Relaxed structures from a DFT study of W at the coincidence interface of Mo(110) with O-terminated α-quartz SiO2(0001)

They can include metastable forms and reference structures, such as a clean host or a free molecule. Learned potentials proposed many of the starting structures, and made any amorphous part.

A slab (Mo101O72Si30W, net moment 1.6 μB), relaxed in r2SCAN with the first 35 atoms held:
204
Lattice="-5.4572 7.7176 0 -11.8239 -5.1451 0 0 0 35.64" pbc="T T F"
Si -12.531 -2.792 15.338
Si -7.523 -2.19 15.453
Si -14.877 1.474 15.468
Si -10.098 1.715 15.466
Si -5.642 1.717 15.479
Si -8.305 5.784 15.452
O -11.284 -2.181 16.149
O -13.486 1.748 16.289
O -7.02 1.66 16.337
O -9.639 5.588 16.342
O -8.462 -3.113 16.423
O -1.855 1.932 16.425
O -6.837 -1.115 16.478
O -10.925 0.724 16.47
O -9.459 2.805 16.505
O -16.039 1.476 16.639
O -4.506 1.902 16.625
O -7.241 6.363 16.605
Mo -7.851 2.904 17.947
Mo -13.236 3.101 17.922
Mo -7.103 0.399 17.982
Mo -1.542 0.508 18.017
Mo -12.432 0.595 17.952
Mo -11.426 -2.147 18.101
Mo -5.852 -2.061 18.081
Mo -5.995 5.548 18.121
Mo -8.857 -2.112 18.238
Mo -9.684 0.322 18.194
Mo -16.141 3.01 18.227
Mo -5.123 3.145 18.238
Mo -2.332 3.076 18.17
Mo -10.656 3.222 18.189
Mo -8.697 5.745 18.187
Mo -15.092 0.411 18.263
Mo -4.177 0.569 18.258
O -11.606 -2.217 4.913
W -12.093 -2.466 6.508
O -3.841 0.21 6.492
O -6.736 4.238 6.582
O -13.944 -2.036 6.739
O -8.191 1.187 6.769
O -12.235 -4.288 7.041
O -12.087 2.87 6.975
O -10.47 -2.79 7.606
O -12.089 -0.846 7.626
O -9.935 5.599 7.575
O -5.889 -2.24 7.744
Si -3.926 -0.557 7.888
Si -6.712 3.528 7.934
O -7.897 2.113 8.006
Si -13.632 -1.12 8.084
Si -11.878 3.909 8.12
Si -11.067 -4.179 8.216
Si -8.633 0.609 8.243
O -15.582 2.287 8.456
O -5.381 2.753 8.473
O -14.511 0.093 8.576
O -2.533 -0.934 8.65
O -7.767 -3.282 8.925
O -7.894 -0.632 8.86
O -10.072 0.832 8.866
O -4.824 0.231 9.005
O -13.656 -2.162 9.332
O -10.88 3.334 9.304
O -7.323 4.257 9.275
Si -15.159 1.188 9.551
Si -5.237 1.652 9.634
O -11.736 -3.972 9.69
Si -7.817 -1.957 9.825
Si -7.911 5.661 9.808
Si -10.453 1.957 9.984
Si -12.644 -2.84 10.366
O -6.656 1.495 10.407
O -9.368 5.404 10.448
O -4.55 5.69 10.425
O -14.15 1.808 10.662
O -9.116 -1.965 10.774
O -6.521 -1.865 10.78
O -4.214 2.166 10.763
O -11.61 1.369 10.925
O -9.137 2.136 10.904
O -11.718 -1.7 11.046
O -7.011 6.251 11.021
Si -5.095 -2.07 11.479
O -1.731 1.654 11.527
Si -7.711 1.82 11.563
Si -5.546 6.08 11.646
Si -12.954 1.708 11.732
Si -10.32 -1.838 11.822
Si -3.162 2.267 11.95
O -4.816 -0.716 12.325
O -16.822 2.268 12.355
O -3.038 3.808 12.424
O -7.742 0.493 12.495
O -7.351 3.08 12.497
O -10.551 4.407 12.534
O -12.793 3.101 12.57
O -10.136 -0.52 12.749
O -10.331 -3.119 12.802
O -13.171 0.566 12.85
O -5.666 5.015 12.873
O -3.616 1.442 13.247
Si -10.889 -4.444 13.497
Si -8.78 -0.153 13.536
Si -11.569 3.616 13.499
Si -13.984 -0.614 13.561
Si -4.243 0.021 13.61
Si -6.583 3.929 13.616
O -8.258 -1.509 14.215
O -10.913 2.337 14.235
O -13.028 -1.686 14.281
O -3.078 -0.811 14.34
O -15.153 2.632 14.395
O -12.108 -4.121 14.519
O -5.619 2.992 14.508
O -14.897 0.036 14.743
O -5.437 0.344 14.665
O -7.66 4.524 14.69
O -8.952 0.862 14.762
O -11.907 4.57 14.753
Mo -11.515 1.795 20.225
Mo -8.726 1.765 20.245
Mo -12.398 -3.367 20.34
Mo -9.655 -3.39 20.313
Mo -13.25 -0.812 20.317
Mo -10.595 -0.781 20.33
Mo -7.818 -0.83 20.332
Mo -5.132 -0.786 20.291
Mo -14.177 1.759 20.282
Mo -6.05 1.795 20.289
Mo -3.265 1.77 20.311
Mo -9.641 4.336 20.303
Mo -12.406 4.378 20.337
Mo -6.947 4.356 20.296
Mo -4.183 4.353 20.349
Mo -5.144 6.934 20.295
Mo -2.355 -0.797 20.371
Mo -8.76 -2.07 22.546
Mo -6.011 -2.094 22.535
Mo -15.112 0.492 22.544
Mo -12.376 0.493 22.548
Mo -9.671 0.498 22.514
Mo -6.934 0.483 22.536
Mo -5.111 3.047 22.549
Mo -13.287 3.06 22.535
Mo -10.553 3.055 22.523
Mo -7.842 3.055 22.535
Mo -8.756 5.637 22.541
Mo -11.47 -2.101 22.568
Mo -4.206 0.488 22.555
Mo -1.474 0.487 22.556
Mo -16.018 3.053 22.554
Mo -2.374 3.068 22.562
Mo -6.017 5.62 22.565
Mo -12.382 -3.369 24.795
Mo -9.651 -3.38 24.784
Mo -13.297 -0.801 24.773
Mo -10.563 -0.803 24.788
Mo -7.84 -0.796 24.756
Mo -5.106 -0.798 24.769
Mo -2.378 -0.791 24.793
Mo -14.205 1.772 24.778
Mo -11.474 1.769 24.76
Mo -8.748 1.774 24.757
Mo -6.02 1.779 24.761
Mo -3.289 1.774 24.785
Mo -12.387 4.343 24.75
Mo -9.657 4.345 24.762
Mo -4.194 4.344 24.787
Mo -6.932 4.353 24.761
Mo -5.104 6.923 24.781
Mo -11.485 -2.086 27.034
Mo -8.74 -2.1 27.013
Mo -6.022 -2.081 26.999
Mo -15.112 0.486 26.991
Mo -12.391 0.491 27.007
Mo -9.667 0.477 27.019
Mo -6.926 0.487 27.004
Mo -4.207 0.503 27.016
Mo -1.46 0.49 27.039
Mo -7.835 3.049 27.009
Mo -2.358 3.046 27.044
Mo -16.042 3.074 27.04
Mo -13.287 3.05 27
Mo -10.57 3.072 27.007
Mo -5.115 3.072 26.998
Mo -8.736 5.642 27.024
Mo -6.011 5.631 27.011
Mo -9.583 -3.339 29.094
Mo -10.545 -0.769 29.086
Mo -7.797 -0.765 29.13
Mo -5.153 -0.833 29.133
Mo -2.402 -0.822 29.086
Mo -13.318 -0.7 29.107
Mo -3.363 1.75 29.099
Mo -14.166 1.759 29.134
Mo -11.471 1.818 29.134
Mo -8.749 1.771 29.134
Mo -6.004 1.771 29.139
Mo -12.399 4.349 29.139
Mo -6.93 4.301 29.138
Mo -9.655 4.351 29.132
Mo -4.233 4.364 29.136
Mo -5.084 6.822 29.106

A slab (Mo101O72Si30, net moment 7.4 μB), relaxed in r2SCAN with the first 35 atoms held:
203
Lattice="-5.4572 7.7176 0 -11.8239 -5.1451 0 0 0 35.64" pbc="T T F"
Si -12.531 -2.792 15.338
Si -7.523 -2.19 15.453
Si -14.877 1.474 15.468
Si -10.098 1.715 15.466
Si -5.642 1.717 15.479
Si -8.305 5.784 15.452
O -11.284 -2.181 16.149
O -13.486 1.748 16.289
O -7.02 1.66 16.337
O -9.639 5.588 16.342
O -8.462 -3.113 16.423
O -1.855 1.932 16.425
O -6.837 -1.115 16.478
O -10.925 0.724 16.47
O -9.459 2.805 16.505
O -16.039 1.476 16.639
O -4.506 1.902 16.625
O -7.241 6.363 16.605
Mo -7.851 2.904 17.947
Mo -13.236 3.101 17.922
Mo -7.103 0.399 17.982
Mo -1.542 0.508 18.017
Mo -12.432 0.595 17.952
Mo -11.426 -2.147 18.101
Mo -5.852 -2.061 18.081
Mo -5.995 5.548 18.121
Mo -8.857 -2.112 18.238
Mo -9.684 0.322 18.194
Mo -16.141 3.01 18.227
Mo -5.123 3.145 18.238
Mo -2.332 3.076 18.17
Mo -10.656 3.222 18.189
Mo -8.697 5.745 18.187
Mo -15.092 0.411 18.263
Mo -4.177 0.569 18.258
O -11.508 -1.996 6.489
O -3.807 0.262 6.531
O -7.169 3.902 6.471
O -11.962 3.104 6.698
O -11.807 -4.518 6.944
O -14.525 -0.926 6.857
O -8.636 1.039 6.858
O -12.13 -0.316 7.522
O -9.888 5.657 7.505
O -5.82 -2.257 7.755
O -10.132 -2.88 7.9
Si -3.884 -0.522 7.936
Si -6.957 3.321 7.881
Si -13.518 -0.873 8.117
O -7.977 1.793 8.073
Si -11.72 3.878 8.088
Si -10.856 -4.272 8.242
Si -8.786 0.328 8.333
O -5.551 2.674 8.379
O -15.375 2.158 8.582
O -2.506 -0.961 8.675
O -7.925 -0.902 8.792
O -13.392 -2.326 8.86
O -10.663 3.083 9.024
O -13.02 4.206 9.015
O -4.775 0.259 9.057
O -7.481 4.162 9.181
O -10.06 0.531 9.251
O -14.056 0.048 9.364
Si -5.299 1.679 9.619
O -11.706 -4.17 9.664
Si -7.811 -2.152 9.842
Si -15.063 1.197 9.819
Si -7.963 5.576 9.784
Si -12.604 -2.922 10.111
Si -10.443 1.884 10.07
O -6.713 1.456 10.4
O -9.455 5.367 10.373
O -4.564 5.68 10.515
O -4.323 2.344 10.715
O -9.1 -2.214 10.783
O -6.548 -1.896 10.82
O -11.701 -1.796 10.893
O -11.73 1.615 10.966
O -14.35 2.022 11.043
O -9.178 2.181 11.028
O -7.08 6.06 11.046
O -1.831 1.71 11.24
Si -5.101 -2.054 11.482
Si -7.722 1.807 11.597
Si -10.354 -1.94 11.746
Si -5.605 6.058 11.677
Si -3.174 2.344 11.833
Si -13.017 1.84 11.899
O -4.777 -0.689 12.283
O -17.029 2.3 12.375
O -2.989 3.85 12.404
O -7.743 0.477 12.521
O -7.292 3.058 12.512
O -10.115 -0.583 12.626
O -10.517 4.454 12.572
O -10.429 -3.128 12.834
O -12.817 3.211 12.753
O -13.099 0.608 12.949
O -5.659 5.035 12.948
O -3.562 1.458 13.13
Si -10.962 -4.473 13.498
Si -8.813 -0.21 13.501
Si -13.953 -0.6 13.57
Si -4.196 0.059 13.564
Si -11.518 3.687 13.567
Si -6.574 3.93 13.644
O -8.267 -1.556 14.195
O -10.868 2.378 14.241
O -13.012 -1.702 14.268
O -3.072 -0.801 14.339
O -15.2 2.579 14.354
O -5.604 3.016 14.55
O -12.127 -4.155 14.584
O -5.396 0.381 14.622
O -7.684 4.507 14.701
O -14.869 0.015 14.776
O -9.015 0.785 14.75
O -11.818 4.624 14.837
Mo -11.515 1.796 20.226
Mo -8.726 1.765 20.245
Mo -12.398 -3.367 20.34
Mo -9.656 -3.39 20.313
Mo -13.25 -0.812 20.318
Mo -10.595 -0.781 20.331
Mo -7.818 -0.83 20.333
Mo -5.132 -0.786 20.291
Mo -14.177 1.759 20.282
Mo -6.05 1.796 20.289
Mo -3.265 1.77 20.311
Mo -9.641 4.336 20.303
Mo -12.406 4.379 20.337
Mo -6.947 4.356 20.296
Mo -4.183 4.353 20.349
Mo -5.144 6.934 20.295
Mo -2.355 -0.797 20.371
Mo -8.76 -2.07 22.546
Mo -6.011 -2.094 22.535
Mo -15.112 0.493 22.544
Mo -12.376 0.493 22.548
Mo -9.671 0.498 22.514
Mo -6.934 0.483 22.536
Mo -5.111 3.047 22.549
Mo -13.287 3.06 22.535
Mo -10.553 3.055 22.524
Mo -7.842 3.055 22.535
Mo -8.756 5.637 22.541
Mo -11.47 -2.101 22.568
Mo -4.206 0.488 22.555
Mo -1.474 0.487 22.556
Mo -16.018 3.053 22.554
Mo -2.374 3.068 22.562
Mo -6.017 5.62 22.565
Mo -12.382 -3.369 24.795
Mo -9.651 -3.38 24.785
Mo -13.297 -0.801 24.773
Mo -10.564 -0.802 24.788
Mo -7.84 -0.796 24.756
Mo -5.106 -0.798 24.77
Mo -2.378 -0.791 24.793
Mo -14.205 1.772 24.778
Mo -11.474 1.769 24.76
Mo -8.748 1.774 24.758
Mo -6.02 1.779 24.761
Mo -3.289 1.774 24.785
Mo -12.387 4.343 24.75
Mo -9.657 4.345 24.762
Mo -4.194 4.344 24.788
Mo -6.932 4.353 24.761
Mo -5.104 6.923 24.781
Mo -11.485 -2.086 27.034
Mo -8.74 -2.1 27.014
Mo -6.022 -2.081 27
Mo -15.112 0.486 26.991
Mo -12.391 0.491 27.007
Mo -9.667 0.477 27.02
Mo -6.926 0.487 27.004
Mo -4.207 0.503 27.016
Mo -1.46 0.49 27.039
Mo -7.835 3.049 27.009
Mo -2.358 3.046 27.044
Mo -16.042 3.074 27.04
Mo -13.288 3.05 27
Mo -10.57 3.073 27.007
Mo -5.115 3.072 26.998
Mo -8.736 5.642 27.024
Mo -6.011 5.631 27.011
Mo -9.583 -3.34 29.094
Mo -10.545 -0.769 29.086
Mo -7.797 -0.765 29.13
Mo -5.153 -0.833 29.133
Mo -2.403 -0.822 29.086
Mo -13.318 -0.7 29.107
Mo -3.363 1.75 29.099
Mo -14.166 1.759 29.134
Mo -11.471 1.818 29.134
Mo -8.749 1.771 29.134
Mo -6.004 1.771 29.139
Mo -12.399 4.349 29.139
Mo -6.93 4.301 29.138
Mo -9.655 4.351 29.133
Mo -4.233 4.364 29.136
Mo -5.084 6.822 29.106

A slab (Mo100O72Si30W, net moment 3.5 μB), relaxed in r2SCAN with the first 35 atoms held:
203
Lattice="-5.4572 7.7176 0 -11.8239 -5.1451 0 0 0 35.64" pbc="T T F"
Si -12.531 -2.792 15.338
Si -7.523 -2.19 15.453
Si -14.877 1.474 15.468
Si -10.098 1.715 15.466
Si -5.642 1.717 15.479
Si -8.305 5.784 15.452
O -11.284 -2.181 16.149
O -13.486 1.748 16.289
O -7.02 1.66 16.337
O -9.639 5.588 16.342
O -8.462 -3.113 16.423
O -1.855 1.932 16.425
O -6.837 -1.115 16.478
O -10.925 0.724 16.47
O -9.459 2.805 16.505
O -16.039 1.476 16.639
O -4.506 1.902 16.625
O -7.241 6.363 16.605
Mo -7.851 2.904 17.947
Mo -13.236 3.101 17.922
Mo -7.103 0.399 17.982
Mo -1.542 0.508 18.017
Mo -12.432 0.595 17.952
Mo -11.426 -2.147 18.101
Mo -5.852 -2.061 18.081
Mo -5.995 5.548 18.121
Mo -8.857 -2.112 18.238
Mo -9.684 0.322 18.194
Mo -16.141 3.01 18.227
Mo -5.123 3.145 18.238
Mo -2.332 3.076 18.17
Mo -10.656 3.222 18.189
Mo -8.697 5.745 18.187
Mo -15.092 0.411 18.263
Mo -4.177 0.569 18.258
O -3.887 0.283 6.489
O -6.861 4.259 6.543
O -13.827 -0.554 6.608
O -9.391 -0.783 6.69
O -11.235 -4.006 6.813
O -12.021 2.918 6.926
O -3.335 3.762 7.006
O -8.005 1.275 7.315
O -9.923 -3.289 7.414
O -9.959 5.658 7.542
O -5.912 -2.205 7.769
Si -3.976 -0.501 7.882
Si -8.972 0.088 7.99
O -8.261 2.531 7.992
Si -6.903 3.515 7.964
Si -13.982 -1.161 8.093
Si -11.826 3.932 8.133
Si -10.669 -4.453 8.26
O -5.565 2.69 8.344
O -15.462 1.843 8.548
O -13.082 -2.359 8.65
O -2.563 -0.825 8.64
O -10.207 0.739 8.814
O -4.871 0.25 9.014
O -13.186 4.335 8.969
O -8.114 -0.749 9.073
O -10.797 3.3 9.225
O -7.202 4.45 9.262
O -14.232 -0.262 9.404
O -11.472 -4.1 9.622
Si -5.306 1.69 9.576
Si -7.91 5.78 9.808
Si -7.826 -2.079 9.921
Si -15.125 0.99 9.875
Si -10.45 1.889 9.911
Si -12.438 -2.867 10.034
O -9.354 5.405 10.41
O -6.638 1.544 10.457
O -4.188 2.333 10.56
O -4.631 5.59 10.606
O -6.484 -1.938 10.797
O -11.574 -1.733 10.806
O -11.695 1.451 10.848
O -14.292 1.87 10.943
O -9.182 2.038 10.903
O -9.024 -2.3 10.973
O -1.719 1.794 11.103
O -7.071 6.389 11.053
Si -5.056 -2.099 11.48
Si -7.753 1.778 11.565
Si -3.104 2.328 11.737
Si -5.653 6.101 11.74
Si -10.323 -1.903 11.811
Si -12.939 1.744 11.807
O -4.794 -0.743 12.315
O -16.898 2.283 12.416
O -2.979 3.818 12.371
O -7.73 0.447 12.496
O -7.443 3.039 12.533
O -10.475 4.387 12.546
O -12.765 3.136 12.632
O -10.128 -0.534 12.663
O -10.543 -3.061 12.904
O -13.063 0.549 12.895
O -3.479 1.387 12.994
O -5.822 5.045 12.952
Si -13.954 -0.615 13.542
Si -8.8 -0.183 13.512
Si -4.159 0.045 13.538
Si -11.522 3.65 13.52
Si -10.945 -4.451 13.56
Si -6.674 3.886 13.647
O -8.307 -1.534 14.228
O -13.037 -1.719 14.264
O -3.034 -0.809 14.324
O -10.915 2.356 14.259
O -15.162 2.643 14.403
O -5.639 2.991 14.503
O -12.146 -4.182 14.613
O -5.335 0.403 14.608
O -14.885 0.048 14.709
O -8.981 0.844 14.734
O -7.734 4.464 14.744
O -11.862 4.626 14.753
Mo -11.515 1.796 20.225
Mo -8.726 1.765 20.245
Mo -12.398 -3.367 20.34
Mo -9.656 -3.391 20.312
Mo -13.25 -0.811 20.318
Mo -10.595 -0.781 20.33
Mo -7.818 -0.831 20.332
Mo -5.132 -0.786 20.291
Mo -14.177 1.759 20.282
Mo -6.05 1.795 20.289
Mo -3.265 1.77 20.311
Mo -9.641 4.336 20.303
Mo -12.406 4.378 20.337
Mo -6.947 4.356 20.296
Mo -4.183 4.353 20.349
Mo -5.144 6.934 20.295
Mo -2.355 -0.796 20.37
Mo -8.76 -2.07 22.546
Mo -6.011 -2.094 22.535
Mo -15.112 0.492 22.544
Mo -12.376 0.492 22.548
Mo -9.671 0.498 22.515
Mo -6.934 0.483 22.537
Mo -5.111 3.047 22.549
Mo -13.287 3.06 22.535
Mo -10.553 3.054 22.523
Mo -7.841 3.055 22.535
Mo -8.756 5.637 22.54
Mo -11.47 -2.101 22.567
Mo -4.206 0.488 22.555
Mo -1.474 0.488 22.555
Mo -16.017 3.053 22.554
Mo -2.374 3.068 22.562
Mo -6.016 5.62 22.565
Mo -12.382 -3.368 24.794
Mo -9.651 -3.38 24.785
Mo -13.297 -0.8 24.774
Mo -10.564 -0.802 24.788
Mo -7.84 -0.796 24.757
Mo -5.107 -0.798 24.768
Mo -2.378 -0.792 24.788
Mo -14.205 1.772 24.779
Mo -11.474 1.769 24.761
Mo -8.747 1.773 24.758
Mo -6.02 1.779 24.763
Mo -3.29 1.775 24.784
Mo -12.387 4.343 24.751
Mo -9.657 4.344 24.761
Mo -4.194 4.344 24.789
Mo -6.93 4.352 24.76
Mo -5.103 6.923 24.78
Mo -11.484 -2.084 27.035
Mo -8.74 -2.1 27.015
Mo -6.021 -2.082 27
Mo -15.113 0.488 26.994
Mo -12.391 0.49 27.008
Mo -9.667 0.478 27.019
Mo -6.925 0.487 27.007
Mo -4.205 0.502 27.016
Mo -1.459 0.492 27.028
Mo -7.836 3.048 27.01
Mo -2.358 3.045 27.045
Mo -16.043 3.075 27.041
Mo -13.288 3.051 27.001
Mo -10.572 3.07 27.006
Mo -5.114 3.073 27.003
Mo -8.739 5.638 27.013
Mo -6.011 5.631 27.011
Mo -9.583 -3.34 29.097
Mo -10.544 -0.768 29.087
Mo -7.799 -0.763 29.128
Mo -5.14 -0.835 29.139
W -2.407 -0.833 29.079
Mo -13.317 -0.7 29.109
Mo -3.351 1.736 29.106
Mo -14.167 1.76 29.131
Mo -11.468 1.82 29.134
Mo -8.749 1.773 29.137
Mo -6.002 1.769 29.136
Mo -12.397 4.35 29.14
Mo -6.935 4.31 29.145
Mo -9.649 4.357 29.142
Mo -4.232 4.365 29.133
Mo -5.105 6.829 29.112

A slab (Mo100O72Si30W, net moment 3.5 μB), relaxed in r2SCAN with the first 35 atoms held:
203
Lattice="-5.4572 7.7176 0 -11.8239 -5.1451 0 0 0 35.64" pbc="T T F"
Si -12.531 -2.792 15.338
Si -7.523 -2.19 15.453
Si -14.877 1.474 15.468
Si -10.098 1.715 15.466
Si -5.642 1.717 15.479
Si -8.305 5.784 15.452
O -11.284 -2.181 16.149
O -13.486 1.748 16.289
O -7.02 1.66 16.337
O -9.639 5.588 16.342
O -8.462 -3.113 16.423
O -1.855 1.932 16.425
O -6.837 -1.115 16.478
O -10.925 0.724 16.47
O -9.459 2.805 16.505
O -16.039 1.476 16.639
O -4.506 1.902 16.625
O -7.241 6.363 16.605
Mo -7.851 2.904 17.947
Mo -13.236 3.101 17.922
Mo -7.103 0.399 17.982
Mo -1.542 0.508 18.017
Mo -12.432 0.595 17.952
Mo -11.426 -2.147 18.101
Mo -5.852 -2.061 18.081
Mo -5.995 5.548 18.121
Mo -8.857 -2.112 18.238
Mo -9.684 0.322 18.194
Mo -16.141 3.01 18.227
Mo -5.123 3.145 18.238
Mo -2.332 3.076 18.17
Mo -10.656 3.222 18.189
Mo -8.697 5.745 18.187
Mo -15.092 0.411 18.263
Mo -4.177 0.569 18.258
O -3.887 0.282 6.488
O -6.859 4.263 6.543
O -13.824 -0.554 6.609
O -9.392 -0.78 6.69
O -11.232 -4.004 6.813
O -12.022 2.919 6.925
O -3.334 3.762 7.005
O -7.997 1.272 7.319
O -9.92 -3.288 7.415
O -9.959 5.657 7.542
O -5.913 -2.205 7.769
Si -3.976 -0.501 7.881
Si -8.97 0.088 7.991
O -8.261 2.532 7.986
Si -6.903 3.517 7.962
Si -13.982 -1.161 8.094
Si -11.827 3.932 8.133
Si -10.667 -4.453 8.261
O -5.565 2.692 8.343
O -15.461 1.844 8.547
O -2.564 -0.825 8.64
O -13.082 -2.36 8.65
O -10.205 0.741 8.813
O -4.872 0.251 9.013
O -13.187 4.333 8.97
O -8.114 -0.75 9.075
O -10.797 3.301 9.224
O -7.203 4.451 9.262
O -14.232 -0.263 9.404
O -11.471 -4.1 9.623
Si -5.306 1.691 9.575
Si -7.91 5.781 9.808
Si -7.826 -2.081 9.922
Si -15.124 0.989 9.875
Si -10.449 1.89 9.911
Si -12.437 -2.868 10.034
O -9.354 5.405 10.41
O -6.637 1.545 10.457
O -4.187 2.333 10.559
O -4.63 5.59 10.606
O -6.484 -1.94 10.797
O -11.574 -1.733 10.806
O -11.694 1.452 10.849
O -14.292 1.87 10.942
O -9.181 2.039 10.901
O -9.024 -2.3 10.974
O -1.719 1.794 11.104
O -7.071 6.389 11.053
Si -5.056 -2.099 11.48
Si -7.753 1.778 11.564
Si -3.103 2.328 11.737
Si -5.653 6.101 11.74
Si -10.323 -1.903 11.812
Si -12.938 1.744 11.807
O -4.794 -0.744 12.315
O -16.898 2.282 12.416
O -2.979 3.818 12.371
O -7.731 0.446 12.495
O -7.444 3.039 12.533
O -10.475 4.386 12.546
O -12.765 3.136 12.632
O -10.129 -0.534 12.664
O -10.543 -3.061 12.904
O -13.063 0.549 12.895
O -3.48 1.387 12.993
O -5.822 5.044 12.951
Si -13.954 -0.615 13.541
Si -8.8 -0.183 13.512
Si -4.159 0.045 13.538
Si -11.522 3.649 13.52
Si -10.945 -4.451 13.56
Si -6.674 3.886 13.648
O -8.306 -1.534 14.228
O -13.037 -1.719 14.264
O -3.034 -0.808 14.324
O -10.915 2.356 14.259
O -15.162 2.643 14.403
O -5.639 2.991 14.503
O -12.146 -4.183 14.613
O -5.335 0.403 14.607
O -14.885 0.048 14.708
O -8.98 0.844 14.734
O -7.734 4.464 14.744
O -11.862 4.626 14.753
Mo -11.515 1.796 20.226
Mo -8.726 1.765 20.244
Mo -12.398 -3.367 20.34
Mo -9.656 -3.391 20.313
Mo -13.25 -0.811 20.318
Mo -10.596 -0.781 20.33
Mo -7.818 -0.831 20.332
Mo -5.131 -0.786 20.291
Mo -14.177 1.759 20.282
Mo -6.05 1.795 20.289
Mo -3.265 1.77 20.311
Mo -9.641 4.336 20.302
Mo -12.406 4.378 20.337
Mo -6.946 4.356 20.296
Mo -4.183 4.353 20.349
Mo -5.144 6.934 20.295
Mo -2.355 -0.796 20.371
Mo -8.76 -2.07 22.546
Mo -6.011 -2.094 22.535
Mo -15.112 0.493 22.545
Mo -12.376 0.492 22.548
Mo -9.671 0.498 22.514
Mo -6.933 0.482 22.536
Mo -5.11 3.047 22.549
Mo -13.287 3.061 22.535
Mo -10.554 3.055 22.523
Mo -7.841 3.055 22.535
Mo -8.756 5.637 22.541
Mo -11.47 -2.101 22.568
Mo -4.206 0.488 22.555
Mo -1.474 0.487 22.555
Mo -16.018 3.054 22.554
Mo -2.375 3.068 22.562
Mo -6.016 5.621 22.565
Mo -12.382 -3.369 24.796
Mo -9.652 -3.38 24.785
Mo -13.297 -0.801 24.774
Mo -10.565 -0.803 24.788
Mo -7.84 -0.797 24.755
Mo -5.106 -0.798 24.77
Mo -2.378 -0.792 24.794
Mo -14.205 1.771 24.779
Mo -11.475 1.769 24.759
Mo -8.748 1.774 24.752
Mo -6.019 1.779 24.76
Mo -3.29 1.774 24.786
Mo -12.387 4.343 24.751
Mo -9.657 4.346 24.761
Mo -4.194 4.344 24.789
Mo -6.931 4.354 24.76
Mo -5.104 6.923 24.782
Mo -11.488 -2.088 27.035
Mo -8.74 -2.1 27.015
Mo -6.022 -2.082 27.001
Mo -15.113 0.486 26.992
Mo -12.392 0.491 27.009
Mo -9.667 0.478 27.011
Mo -6.926 0.487 27.004
Mo -4.206 0.504 27.017
Mo -1.46 0.489 27.04
Mo -13.288 3.05 27.001
Mo -2.358 3.046 27.045
Mo -16.042 3.075 27.04
Mo -10.572 3.073 27.007
Mo -7.835 3.051 27
Mo -5.115 3.072 27.001
Mo -8.737 5.642 27.025
Mo -6.011 5.632 27.011
Mo -9.584 -3.338 29.093
Mo -10.534 -0.754 29.088
Mo -7.795 -0.76 29.136
Mo -5.149 -0.833 29.132
Mo -2.403 -0.824 29.089
Mo -13.317 -0.699 29.106
Mo -3.357 1.748 29.097
Mo -14.17 1.76 29.133
Mo -11.465 1.821 29.14
W -8.746 1.777 29.122
Mo -6.014 1.769 29.144
Mo -12.403 4.35 29.139
Mo -9.653 4.343 29.14
Mo -6.939 4.294 29.146
Mo -4.235 4.362 29.136
Mo -5.088 6.815 29.105
